Relaxed structures: Fd-3m ZnRh2O4(110) on Fd-3m C(110)

1 cell of ZnRh2O4(110) on 6 of C(110), with [1-10] along [1-1-1]; the film is strained by +2.5% and +2.5% in the plane and −2.2% along its normal. The learned potential PET-MAD placed the film on the substrate, for up to three pairs of terminations. DFT then relaxed up to 6 Å on each side of the interface, with the rest of the substrate held and the rest of the film rigid, and the same atoms of each slab alone.

The interface (132 C, 12 H, 64 O, 32 Rh and 16 Zn atoms), relaxed in r2SCAN+rVV10:
256
Lattice="5.0329 3.5588 0 -5.0329 7.1176 0 0 0 51.2" pbc="T T F"
H -0.001 1.197 6.513
H -1.259 3.25 6.514
H 1.258 3.25 6.514
H 3.774 3.25 6.514
H -2.518 4.755 6.513
H -0.001 4.755 6.513
H 2.515 4.755 6.513
H -3.775 6.809 6.514
H -1.259 6.809 6.514
H 1.258 6.809 6.514
H -2.518 8.314 6.513
H -0.001 8.314 6.513
C 0 1.797 7.425
C 2.516 1.797 7.425
C -1.258 2.65 7.425
C 1.258 2.65 7.425
C -2.517 5.356 7.425
C 0 5.356 7.425
C 2.516 5.356 7.425
C -3.775 6.209 7.425
C -1.258 6.209 7.425
C 1.258 6.209 7.425
C 0 8.915 7.425
C -1.258 9.768 7.425
C 0 0.886 8.653
C -1.259 3.561 8.653
C 1.258 3.561 8.653
C 3.774 3.561 8.653
C -2.517 4.444 8.653
C 0 4.444 8.653
C 2.516 4.444 8.653
C -3.775 7.12 8.653
C -1.259 7.12 8.653
C 1.258 7.12 8.653
C -2.517 8.003 8.653
C 0 8.003 8.653
C 0 1.778 9.909
C -1.259 2.669 9.909
C 1.258 2.669 9.909
C 3.774 2.669 9.909
C -2.516 5.337 9.909
C 0 5.337 9.909
C 2.517 5.337 9.909
C -3.775 6.227 9.909
C -1.259 6.228 9.909
C 1.258 6.228 9.909
C -2.516 8.896 9.909
C 0 8.896 9.909
C 0 0.89 11.164
C -1.258 3.559 11.164
C 1.258 3.559 11.164
C 3.775 3.559 11.164
C -2.517 4.449 11.164
C 0 4.449 11.164
C 2.517 4.448 11.164
C -3.775 7.118 11.164
C -1.258 7.118 11.164
C 1.258 7.118 11.164
C -2.517 8.007 11.164
C 0 8.007 11.164
C 0 1.779 12.422
C 2.516 1.779 12.422
C -1.258 2.669 12.422
C 1.258 2.669 12.422
C 3.775 2.669 12.422
C -2.517 5.338 12.422
C 0 5.338 12.422
C 2.517 5.338 12.422
C -3.775 6.228 12.422
C -1.258 6.228 12.422
C 1.258 6.228 12.422
C 0 8.897 12.422
C 0 0.89 13.68
C -1.258 3.559 13.68
C 1.258 3.559 13.68
C 3.775 3.559 13.68
C -2.517 4.449 13.68
C 0 4.449 13.68
C 2.517 4.448 13.68
C -3.775 7.118 13.68
C -1.258 7.118 13.68
C 1.258 7.118 13.68
C -2.517 8.007 13.68
C 0 8.007 13.68
C 0 1.779 14.938
C 2.516 1.779 14.938
C -1.258 2.669 14.938
C 1.258 2.669 14.938
C 3.775 2.669 14.938
C -2.517 5.338 14.938
C 0 5.338 14.938
C 2.517 5.338 14.938
C -3.775 6.228 14.938
C -1.258 6.228 14.938
C 1.258 6.228 14.938
C 0 8.897 14.938
C 0 0.89 16.196
C -1.258 3.559 16.196
C 1.258 3.559 16.196
C 3.775 3.559 16.196
C -2.517 4.449 16.196
C 0 4.449 16.196
C 2.517 4.448 16.196
C -3.775 7.118 16.196
C -1.258 7.118 16.196
C 1.258 7.118 16.196
C -2.517 8.007 16.196
C 0 8.007 16.196
C -0.008 1.78 17.442
C 2.52 1.786 17.436
C 1.259 2.662 17.434
C -3.768 6.216 17.436
C -1.261 2.671 17.471
C -2.506 5.329 17.462
C -0.003 5.337 17.461
C 2.517 5.345 17.467
C -1.256 6.226 17.457
C 1.255 6.228 17.459
C 0.002 8.904 17.453
C -1.257 9.786 17.454
C -3.775 7.124 18.642
C 0.006 0.862 18.671
C 1.271 3.592 18.733
C 2.522 4.458 18.736
C -1.261 7.177 18.742
C -2.525 7.991 18.657
C -1.248 3.522 18.775
C 3.766 3.59 18.758
C -2.515 4.418 18.794
C -0.004 4.393 18.767
C 1.254 7.157 18.762
C 0.005 8.008 18.76
C 1.298 2.523 19.713
C -0.012 5.461 19.807
C -1.284 6.154 19.816
C 1.195 6.155 19.828
C -0.008 9.05 19.839
C 0.103 1.733 19.901
C 2.494 1.771 19.91
C -2.51 5.492 19.85
C -3.787 6.302 19.934
C -1.253 9.662 19.873
C 2.448 5.342 20.023
C -1.188 2.583 20.053
O -1.037 3.309 21.237
O 2.264 4.591 21.199
Rh -3.766 7.88 21.313
Rh 0.584 3.991 22.515
O 4.527 4.108 22.625
Rh 3.146 5.718 22.641
O 1.725 2.278 22.695
O -0.52 5.663 22.69
O 1.849 7.259 22.667
Zn -2.372 5.391 22.92
Zn -1.38 9.548 22.86
O -0.572 3.07 23.927
O 1.788 4.838 23.919
Rh 0.6 6.581 24.029
Rh 0.616 1.348 24.086
O -3.236 6.749 24.149
O -0.567 8.294 24.144
Zn 2.511 3.929 25.548
O 4.526 3.925 25.519
Zn -1.309 4.022 25.546
O -0.655 5.902 25.54
Rh -1.904 7.527 25.52
O 1.721 7.561 25.515
Rh 0.611 9.3 25.512
O 1.87 2.045 25.554
O -3.23 6.731 26.873
O -0.583 8.321 26.871
Rh 0.609 1.296 26.979
Rh 0.607 6.636 26.977
O -0.583 2.979 27.084
O 1.8 4.952 27.083
O 1.715 2.22 28.448
Rh 0.611 3.966 28.447
O 4.403 4.128 28.448
Zn -2.522 5.72 28.449
O -0.495 5.712 28.446
Rh 3.124 5.747 28.448
O 1.844 7.362 28.447
Zn -1.292 9.33 28.447
O -0.583 2.983 29.811
O 1.803 4.952 29.812
Rh 0.607 1.298 29.917
Rh 0.609 6.634 29.919
O -3.232 6.732 30.023
O -0.583 8.318 30.024
O 1.844 2.024 31.387
Zn 2.511 3.941 31.388
O 4.538 3.933 31.386
Zn -1.292 3.992 31.387
O -0.63 5.908 31.388
Rh -1.909 7.527 31.388
O 1.715 7.558 31.388
Rh 0.611 9.304 31.387
O -3.23 6.731 32.752
O -0.583 8.321 32.75
Rh 0.609 1.296 32.859
Rh 0.607 6.636 32.856
O -0.583 2.979 32.964
O 1.8 4.952 32.963
O 1.715 2.22 34.328
Rh 0.611 3.966 34.327
O 4.403 4.128 34.328
Zn -2.522 5.72 34.328
O -0.495 5.712 34.326
Rh 3.124 5.747 34.327
O 1.844 7.362 34.326
Zn -1.292 9.33 34.327
O -0.583 2.983 35.69
O 1.803 4.952 35.692
Rh 0.607 1.298 35.796
Rh 0.609 6.634 35.799
O -3.232 6.732 35.902
O -0.583 8.318 35.903
O 1.844 2.024 37.266
Zn 2.511 3.941 37.268
O 4.538 3.933 37.265
Zn -1.292 3.992 37.267
O -0.63 5.908 37.267
Rh -1.909 7.527 37.267
O 1.715 7.558 37.267
Rh 0.611 9.304 37.267
O -3.23 6.731 38.632
O -0.583 8.321 38.63
Rh 0.609 1.296 38.738
Rh 0.607 6.636 38.736
O -0.583 2.979 38.843
O 1.8 4.952 38.842
O 1.72 2.234 40.193
Rh 0.61 3.968 40.194
O 4.388 4.12 40.195
Zn -2.535 5.741 40.186
O -0.492 5.724 40.219
Rh 3.123 5.744 40.194
O 1.836 7.368 40.219
Zn -1.272 9.296 40.198
O -0.585 2.987 41.567
O 1.811 4.935 41.561
Rh 0.618 1.283 41.687
Rh 0.611 6.634 41.698
O -3.233 6.726 41.761
O -0.577 8.313 41.787
Zn 2.764 3.584 42.615
Zn -1.44 4.193 42.791
O 1.901 1.978 43.038
O 4.565 3.862 43.035
O -0.586 5.877 43.181
Rh -1.94 7.511 43.179
O 1.722 7.514 43.179
Rh 0.628 9.329 43.179
O -3.1 6.539 44.35
O -0.568 8.295 44.458
Rh 0.528 6.742 44.701

The slab of Fd-3m C(110) alone (132 C and 12 H atoms), relaxed in r2SCAN+rVV10:
144
Lattice="5.0329 3.5588 0 -5.0329 7.1176 0 0 0 26.88" pbc="T T F"
H -0.001 1.197 6.791
H -1.259 3.25 6.792
H 1.258 3.25 6.792
H 3.774 3.25 6.792
H -2.518 4.755 6.791
H -0.001 4.755 6.791
H 2.515 4.755 6.791
H -3.775 6.809 6.792
H -1.259 6.809 6.792
H 1.258 6.809 6.792
H -2.518 8.314 6.791
H -0.001 8.314 6.791
C 0 1.797 7.703
C 2.516 1.797 7.703
C -1.258 2.65 7.703
C 1.258 2.65 7.703
C -2.517 5.356 7.703
C 0 5.356 7.703
C 2.516 5.356 7.703
C -3.775 6.209 7.703
C -1.258 6.209 7.703
C 1.258 6.209 7.703
C 0 8.915 7.703
C -1.258 9.768 7.703
C 0 0.886 8.932
C -1.259 3.561 8.931
C 1.258 3.561 8.931
C 3.774 3.561 8.931
C -2.517 4.444 8.932
C 0 4.444 8.932
C 2.516 4.444 8.932
C -3.775 7.12 8.931
C -1.259 7.12 8.931
C 1.258 7.12 8.931
C -2.517 8.003 8.932
C 0 8.003 8.932
C 0 1.778 10.187
C -1.259 2.669 10.187
C 1.258 2.669 10.187
C 3.774 2.669 10.187
C -2.516 5.337 10.187
C 0 5.337 10.187
C 2.517 5.337 10.187
C -3.775 6.227 10.187
C -1.259 6.228 10.187
C 1.258 6.228 10.187
C -2.516 8.896 10.187
C 0 8.896 10.187
C 0 0.89 11.442
C -1.258 3.559 11.442
C 1.258 3.559 11.442
C 3.775 3.559 11.442
C -2.517 4.449 11.442
C 0 4.449 11.442
C 2.517 4.448 11.442
C -3.775 7.118 11.442
C -1.258 7.118 11.442
C 1.258 7.118 11.442
C -2.517 8.007 11.442
C 0 8.007 11.442
C 0 1.779 12.7
C 2.516 1.779 12.7
C -1.258 2.669 12.7
C 1.258 2.669 12.7
C 3.775 2.669 12.7
C -2.517 5.338 12.7
C 0 5.338 12.7
C 2.517 5.338 12.7
C -3.775 6.228 12.7
C -1.258 6.228 12.7
C 1.258 6.228 12.7
C 0 8.897 12.7
C 0 0.89 13.958
C -1.258 3.559 13.958
C 1.258 3.559 13.958
C 3.775 3.559 13.958
C -2.517 4.449 13.958
C 0 4.449 13.958
C 2.517 4.448 13.958
C -3.775 7.118 13.958
C -1.258 7.118 13.958
C 1.258 7.118 13.958
C -2.517 8.007 13.958
C 0 8.007 13.958
C 0 1.779 15.216
C 2.516 1.779 15.216
C -1.258 2.669 15.216
C 1.258 2.669 15.216
C 3.775 2.669 15.216
C -2.517 5.338 15.216
C 0 5.338 15.216
C 2.517 5.338 15.216
C -3.775 6.228 15.216
C -1.258 6.228 15.216
C 1.258 6.228 15.216
C 0 8.897 15.216
C 0 0.89 16.475
C -1.258 3.559 16.475
C 1.258 3.559 16.475
C 3.775 3.559 16.475
C -2.517 4.449 16.475
C 0 4.449 16.475
C 2.517 4.448 16.475
C -3.775 7.118 16.475
C -1.258 7.118 16.475
C 1.258 7.118 16.475
C -2.517 8.007 16.475
C 0 8.007 16.475
C 0.003 1.783 17.73
C 2.519 1.781 17.732
C -1.258 2.666 17.729
C 1.261 2.669 17.731
C 3.777 2.67 17.733
C -2.517 5.34 17.727
C -0.003 5.34 17.729
C 2.514 5.341 17.729
C -3.774 6.226 17.728
C -1.261 6.226 17.728
C 1.255 6.226 17.73
C 0.001 8.899 17.73
C 0 0.858 19.027
C -1.261 3.593 19.025
C 1.259 3.593 19.027
C 3.774 3.597 19.027
C -2.517 4.418 19.023
C -0.001 4.413 19.024
C 2.515 4.417 19.026
C -3.775 7.153 19.021
C -1.258 7.153 19.023
C 1.26 7.153 19.025
C -2.517 7.974 19.029
C 0 7.974 19.027
C 0.003 1.889 20.081
C 2.522 1.885 20.084
C -1.257 2.565 20.081
C 1.264 2.563 20.082
C -2.515 5.443 20.081
C 0.002 5.446 20.078
C 2.518 5.445 20.082
C -3.771 6.127 20.079
C -1.258 6.124 20.078
C 1.26 6.125 20.08
C 0.005 9.005 20.08
C -1.254 9.684 20.081

The strained slab of Fd-3m ZnRh2O4(110) alone (64 O, 32 Rh and 16 Zn atoms), relaxed in r2SCAN+rVV10:
112
Lattice="5.0329 3.5588 0 -5.0329 7.1176 0 0 0 38.4" pbc="T T F"
Rh 0.612 1.458 7.322
O -0.496 2.982 7.616
O 2.063 4.702 7.734
O 1.81 2.178 8.919
Rh 0.711 3.984 8.89
O 4.528 4.101 8.915
Rh 3.193 5.734 8.889
O -0.38 5.633 9.033
O 2.002 7.315 9.034
Zn -1.371 9.566 9.316
Zn -2.19 5.378 9.464
O -0.486 2.969 10.294
O 1.899 4.933 10.294
Rh 0.698 1.294 10.373
Rh 0.712 6.613 10.364
O -3.135 6.713 10.51
O -0.488 8.31 10.502
O 1.942 2.027 11.851
Zn 2.596 3.946 11.872
O 4.623 3.923 11.851
Zn -1.188 3.959 11.861
O -0.556 5.89 11.859
Rh -1.816 7.517 11.868
O 1.814 7.565 11.861
Rh 0.701 9.297 11.868
O -3.139 6.722 13.215
O -0.492 8.312 13.213
Rh 0.7 1.287 13.322
Rh 0.698 6.628 13.319
O -0.492 2.971 13.427
O 1.892 4.944 13.425
O 1.806 2.212 14.791
Rh 0.703 3.957 14.79
O 4.494 4.12 14.79
Zn -2.431 5.712 14.791
O -0.404 5.704 14.788
Rh 3.215 5.739 14.79
O 1.935 7.354 14.789
Zn -1.201 9.322 14.79
O -0.492 2.974 16.153
O 1.894 4.943 16.155
Rh 0.698 1.29 16.259
Rh 0.7 6.625 16.262
O -3.141 6.723 16.365
O -0.492 8.309 16.366
O 1.935 2.015 17.729
Zn 2.602 3.932 17.731
O 4.629 3.924 17.728
Zn -1.201 3.983 17.729
O -0.539 5.899 17.73
Rh -1.818 7.518 17.73
O 1.806 7.55 17.73
Rh 0.702 9.296 17.73
O -3.139 6.722 19.095
O -0.492 8.312 19.093
Rh 0.7 1.287 19.201
Rh 0.698 6.628 19.199
O -0.492 2.971 19.306
O 1.892 4.944 19.305
O 1.806 2.212 20.67
Rh 0.703 3.957 20.669
O 4.494 4.12 20.67
Zn -2.431 5.712 20.67
O -0.404 5.704 20.668
Rh 3.215 5.739 20.67
O 1.935 7.354 20.669
Zn -1.201 9.322 20.669
O -0.492 2.974 22.032
O 1.894 4.943 22.034
Rh 0.698 1.29 22.138
Rh 0.7 6.625 22.141
O -3.141 6.723 22.245
O -0.492 8.309 22.246
O 1.935 2.015 23.609
Zn 2.602 3.932 23.61
O 4.629 3.924 23.608
Zn -1.201 3.983 23.609
O -0.539 5.899 23.61
Rh -1.818 7.518 23.609
O 1.806 7.55 23.61
Rh 0.702 9.296 23.609
O -3.139 6.722 24.974
O -0.492 8.312 24.972
Rh 0.7 1.287 25.081
Rh 0.698 6.628 25.078
O -0.492 2.971 25.185
O 1.892 4.944 25.184
O 1.811 2.226 26.535
Rh 0.702 3.96 26.536
O 4.48 4.111 26.537
Zn -2.444 5.733 26.528
Rh 3.214 5.736 26.537
Zn -1.181 9.287 26.54
O -0.401 5.716 26.561
O 1.927 7.36 26.562
O -0.494 2.978 27.91
O 1.902 4.927 27.903
Rh 0.709 1.274 28.029
Rh 0.702 6.626 28.04
O -3.141 6.717 28.103
O -0.486 8.304 28.129
Zn 2.855 3.576 28.957
Zn -1.349 4.185 29.134
O 1.993 1.969 29.381
O 4.656 3.854 29.378
O -0.495 5.869 29.523
Rh -1.849 7.503 29.522
O 1.813 7.506 29.521
Rh 0.72 9.32 29.521
O -3.009 6.53 30.692
O -0.477 8.287 30.801
Rh 0.62 6.734 31.044

The interface (132 C, 12 H, 64 O, 32 Rh and 16 Zn atoms), relaxed in r2SCAN+rVV10:
256
Lattice="5.0329 3.5588 0 -5.0329 7.1176 0 0 0 51.2" pbc="T T F"
H -0.001 1.197 6.671
H -1.259 3.25 6.671
H 1.258 3.25 6.671
H 3.774 3.25 6.671
H -2.518 4.755 6.671
H -0.001 4.755 6.671
H 2.515 4.755 6.671
H -3.775 6.809 6.671
H -1.259 6.809 6.671
H 1.258 6.809 6.671
H -2.518 8.314 6.671
H -0.001 8.314 6.671
C 0 1.797 7.582
C 2.516 1.797 7.582
C -1.258 2.65 7.583
C 1.258 2.65 7.583
C -2.517 5.356 7.582
C 0 5.356 7.582
C 2.516 5.356 7.582
C -3.775 6.209 7.583
C -1.258 6.209 7.583
C 1.258 6.209 7.583
C 0 8.915 7.582
C -1.258 9.768 7.583
C 0 0.886 8.811
C -1.259 3.561 8.811
C 1.258 3.561 8.811
C 3.774 3.561 8.811
C -2.517 4.444 8.811
C 0 4.444 8.811
C 2.516 4.444 8.811
C -3.775 7.12 8.811
C -1.259 7.12 8.811
C 1.258 7.12 8.811
C -2.517 8.003 8.811
C 0 8.003 8.811
C 0 1.778 10.067
C -1.259 2.669 10.067
C 1.258 2.669 10.067
C 3.774 2.669 10.067
C -2.516 5.337 10.067
C 0 5.337 10.067
C 2.517 5.337 10.067
C -3.775 6.227 10.067
C -1.259 6.228 10.067
C 1.258 6.228 10.067
C -2.516 8.896 10.067
C 0 8.896 10.067
C 0 0.89 11.321
C -1.258 3.559 11.321
C 1.258 3.559 11.321
C 3.775 3.559 11.321
C -2.517 4.449 11.321
C 0 4.449 11.321
C 2.517 4.448 11.321
C -3.775 7.118 11.321
C -1.258 7.118 11.321
C 1.258 7.118 11.321
C -2.517 8.007 11.321
C 0 8.007 11.321
C 0 1.779 12.579
C 2.516 1.779 12.579
C -1.258 2.669 12.579
C 1.258 2.669 12.579
C 3.775 2.669 12.579
C -2.517 5.338 12.579
C 0 5.338 12.579
C 2.517 5.338 12.579
C -3.775 6.228 12.579
C -1.258 6.228 12.579
C 1.258 6.228 12.579
C 0 8.897 12.579
C 0 0.89 13.838
C -1.258 3.559 13.838
C 1.258 3.559 13.838
C 3.775 3.559 13.838
C -2.517 4.449 13.838
C 0 4.449 13.838
C 2.517 4.448 13.838
C -3.775 7.118 13.838
C -1.258 7.118 13.838
C 1.258 7.118 13.838
C -2.517 8.007 13.838
C 0 8.007 13.838
C 0 1.779 15.096
C 2.516 1.779 15.096
C -1.258 2.669 15.096
C 1.258 2.669 15.096
C 3.775 2.669 15.096
C -2.517 5.338 15.096
C 0 5.338 15.096
C 2.517 5.338 15.096
C -3.775 6.228 15.096
C -1.258 6.228 15.096
C 1.258 6.228 15.096
C 0 8.897 15.096
C 0 0.89 16.354
C -1.258 3.559 16.354
C 1.258 3.559 16.354
C 3.775 3.559 16.354
C -2.517 4.449 16.354
C 0 4.449 16.354
C 2.517 4.448 16.354
C -3.775 7.118 16.354
C -1.258 7.118 16.354
C 1.258 7.118 16.354
C -2.517 8.007 16.354
C 0 8.007 16.354
C -0.003 1.781 17.593
C 2.515 1.782 17.618
C -1.26 2.671 17.598
C 1.254 2.662 17.612
C -2.517 5.341 17.604
C 0.003 5.344 17.631
C 2.513 5.337 17.607
C -3.773 6.231 17.602
C -1.255 6.23 17.623
C 1.255 6.226 17.64
C 0.003 8.898 17.599
C -1.259 9.779 17.612
C -0.019 0.891 18.84
C -1.258 3.57 18.835
C 3.783 3.565 18.848
C -3.775 7.138 18.838
C 1.244 3.57 18.909
C -2.519 4.424 18.882
C -0.005 4.431 18.906
C 2.512 4.405 18.886
C 1.259 7.128 18.944
C -1.248 7.154 18.936
C -2.504 7.995 18.928
C 0.009 8.016 18.912
C 2.508 1.918 20.043
C 1.262 2.559 20.032
C -2.467 5.433 19.96
C 2.484 5.391 19.967
C -1.257 6.11 20.014
C 0.015 9.023 19.983
C -0.04 1.794 20.068
C -1.319 2.671 20.055
C -3.745 6.201 20.111
C -0.01 5.335 20.182
C 1.263 6.104 20.163
C -1.2 9.808 20.172
O -1.614 3.525 21.142
O -3.692 7.05 21.188
Rh 4.567 4.139 21.592
Rh -0.369 4.539 22.227
Rh 1.998 6.37 22.352
O 0.51 2.68 22.518
O -1.423 6.253 22.458
O 0.833 7.984 22.504
O 3.046 4.656 22.712
Zn 2.354 2.787 22.777
Zn -3.28 6.058 22.897
O 0.71 5.534 23.673
Rh -0.432 7.209 23.846
O -1.778 3.527 23.881
Rh -0.607 1.883 23.983
O -1.659 8.875 24.033
O -4.344 7.298 24.069
O 0.737 2.624 25.363
Zn -2.416 4.575 25.412
Zn 1.372 4.558 25.354
O -1.725 6.484 25.356
Rh -3.01 8.105 25.396
O 0.61 8.165 25.405
Rh -0.503 9.883 25.413
O 3.381 4.49 25.462
O -4.339 7.314 26.749
O -1.692 8.904 26.747
Rh -0.5 1.879 26.855
Rh -0.502 7.22 26.853
O -1.692 3.563 26.96
O 0.692 5.536 26.959
O 0.606 2.804 28.324
Zn 2.632 2.796 28.323
Rh -0.497 4.549 28.323
O 3.294 4.712 28.324
Zn -3.631 6.304 28.324
O -1.604 6.295 28.322
Rh 2.015 6.331 28.324
O 0.735 7.945 28.323
O -1.692 3.566 29.687
O 0.694 5.535 29.688
Rh -0.502 1.881 29.793
Rh -0.5 7.217 29.795
O -4.341 7.315 29.899
O -1.692 8.901 29.9
O 0.735 2.607 31.263
Zn 1.402 4.524 31.264
O 3.429 4.516 31.262
Zn -2.401 4.575 31.263
O -1.739 6.491 31.264
Rh -3.018 8.11 31.263
O 0.606 8.142 31.264
Rh -0.497 9.888 31.263
O -4.339 7.314 32.628
O -1.692 8.904 32.626
Rh -0.5 1.879 32.735
Rh -0.502 7.22 32.732
O -1.692 3.563 32.84
O 0.692 5.536 32.838
O 0.606 2.804 34.204
Zn 2.632 2.796 34.203
Rh -0.497 4.549 34.203
O 3.294 4.712 34.203
Zn -3.631 6.304 34.204
O -1.604 6.295 34.202
Rh 2.015 6.331 34.203
O 0.735 7.945 34.202
O -1.692 3.566 35.566
O 0.694 5.535 35.568
Rh -0.502 1.881 35.672
Rh -0.5 7.217 35.675
O -4.341 7.315 35.778
O -1.692 8.901 35.779
O 0.735 2.607 37.142
Zn 1.402 4.524 37.144
O 3.429 4.516 37.141
Zn -2.401 4.575 37.142
O -1.739 6.491 37.143
Rh -3.018 8.11 37.143
O 0.606 8.142 37.143
Rh -0.497 9.888 37.142
O -4.339 7.314 38.508
O -1.692 8.904 38.506
Rh -0.5 1.879 38.614
Rh -0.502 7.22 38.612
O -1.692 3.563 38.719
O 0.692 5.536 38.718
O 0.597 2.805 40.081
Zn 2.603 2.831 40.074
Rh -0.49 4.546 40.076
O 3.296 4.711 40.082
Zn -3.65 6.335 40.063
O -1.604 6.298 40.08
Rh 2.016 6.318 40.076
O 0.738 7.954 40.081
O -1.686 3.559 41.444
O 0.687 5.54 41.425
Rh -0.497 7.215 41.522
Rh -0.499 1.877 41.609
O -4.354 7.33 41.648
O -1.668 8.876 41.616
Zn -2.519 4.731 42.671
O 0.826 2.57 42.936
O 3.435 4.417 42.93
O -1.738 6.47 43.002
Rh -3.019 8.122 43.003
O 0.616 8.134 43.008
Rh -0.515 9.894 43.004
Zn 1.462 4.441 43.11
O -1.589 8.753 44.244
Rh -0.351 6.997 44.361
O 0.708 5.501 44.521

The strained slab of Fd-3m ZnRh2O4(110) alone (64 O, 32 Rh and 16 Zn atoms), relaxed in r2SCAN+rVV10:
112
Lattice="5.0329 3.5588 0 -5.0329 7.1176 0 0 0 38.4" pbc="T T F"
Rh -0.661 1.643 7.508
O -1.737 3.396 7.549
O 0.004 10.41 7.667
O 0.392 2.664 8.794
Zn -3.586 6.147 8.81
Zn 3.681 2.695 8.857
Rh -0.629 4.441 8.857
O 3.155 4.65 8.921
O -1.664 6.151 8.921
Rh 1.896 6.283 8.888
O 0.705 7.832 8.95
O -1.764 3.45 10.24
O 0.577 5.438 10.221
Rh -0.571 1.805 10.341
Rh -0.573 7.116 10.284
O -1.717 8.807 10.407
O -4.41 7.249 10.45
O 0.682 2.534 11.787
Zn 1.342 4.442 11.774
O 3.359 4.415 11.818
Zn -2.494 4.528 11.807
O -1.816 6.403 11.797
Rh -3.082 8.03 11.781
O 0.544 8.056 11.784
Rh -0.548 9.802 11.797
O -4.394 7.234 13.142
O -1.747 8.824 13.14
Rh -0.555 1.798 13.248
Rh -0.557 7.139 13.246
O -1.747 3.482 13.353
O 0.637 5.455 13.352
O 0.551 2.723 14.717
Zn 2.577 2.715 14.716
Rh -0.553 4.469 14.716
O 3.239 4.631 14.717
Zn -3.686 6.223 14.717
O -1.659 6.215 14.715
Rh 1.96 6.25 14.717
O 0.68 7.865 14.716
O -1.747 3.485 16.079
O 0.639 5.454 16.081
Rh -0.557 1.801 16.185
Rh -0.555 7.136 16.188
O -4.396 7.234 16.292
O -1.747 8.82 16.293
O 0.68 2.526 17.655
Zn 1.347 4.444 17.657
O 3.374 4.435 17.655
Zn -2.456 4.494 17.656
O -1.794 6.41 17.657
Rh -3.073 8.029 17.656
O 0.551 8.061 17.657
Rh -0.553 9.807 17.656
O -4.394 7.234 19.021
O -1.747 8.824 19.019
Rh -0.555 1.798 19.128
Rh -0.557 7.139 19.125
O -1.747 3.482 19.232
O 0.637 5.455 19.231
O 0.551 2.723 20.597
Zn 2.577 2.715 20.596
Rh -0.553 4.469 20.596
O 3.239 4.631 20.596
Zn -3.686 6.223 20.597
O -1.659 6.215 20.594
Rh 1.96 6.25 20.596
O 0.68 7.865 20.595
O -1.747 3.485 21.959
O 0.639 5.454 21.961
Rh -0.557 1.801 22.065
Rh -0.555 7.136 22.067
O -4.396 7.234 22.171
O -1.747 8.82 22.172
O 0.68 2.526 23.535
Zn 1.347 4.444 23.537
O 3.374 4.435 23.534
Zn -2.456 4.494 23.535
O -1.794 6.41 23.536
Rh -3.073 8.029 23.536
O 0.551 8.061 23.536
Rh -0.553 9.807 23.535
O -4.394 7.234 24.901
O -1.747 8.824 24.899
Rh -0.555 1.798 25.007
Rh -0.557 7.139 25.005
O -1.747 3.482 25.112
O 0.637 5.455 25.111
O 0.542 2.724 26.474
Zn 2.547 2.75 26.467
Rh -0.545 4.465 26.469
O 3.241 4.631 26.475
O -1.66 6.217 26.473
Rh 1.961 6.237 26.469
Zn -3.705 6.254 26.456
O 0.683 7.873 26.474
O -1.741 3.478 27.837
O 0.632 5.459 27.818
Rh -0.552 7.134 27.915
Rh -0.555 1.796 28.002
O -4.41 7.249 28.041
O -1.723 8.796 28.009
Zn -2.574 4.651 29.064
O 0.771 2.49 29.329
O 3.38 4.336 29.323
O -1.793 6.389 29.395
Rh -3.075 8.041 29.396
O 0.561 8.054 29.401
Rh -0.57 9.813 29.397
Zn 1.407 4.36 29.503
O -1.644 8.672 30.637
Rh -0.406 6.916 30.754
O 0.653 5.42 30.914
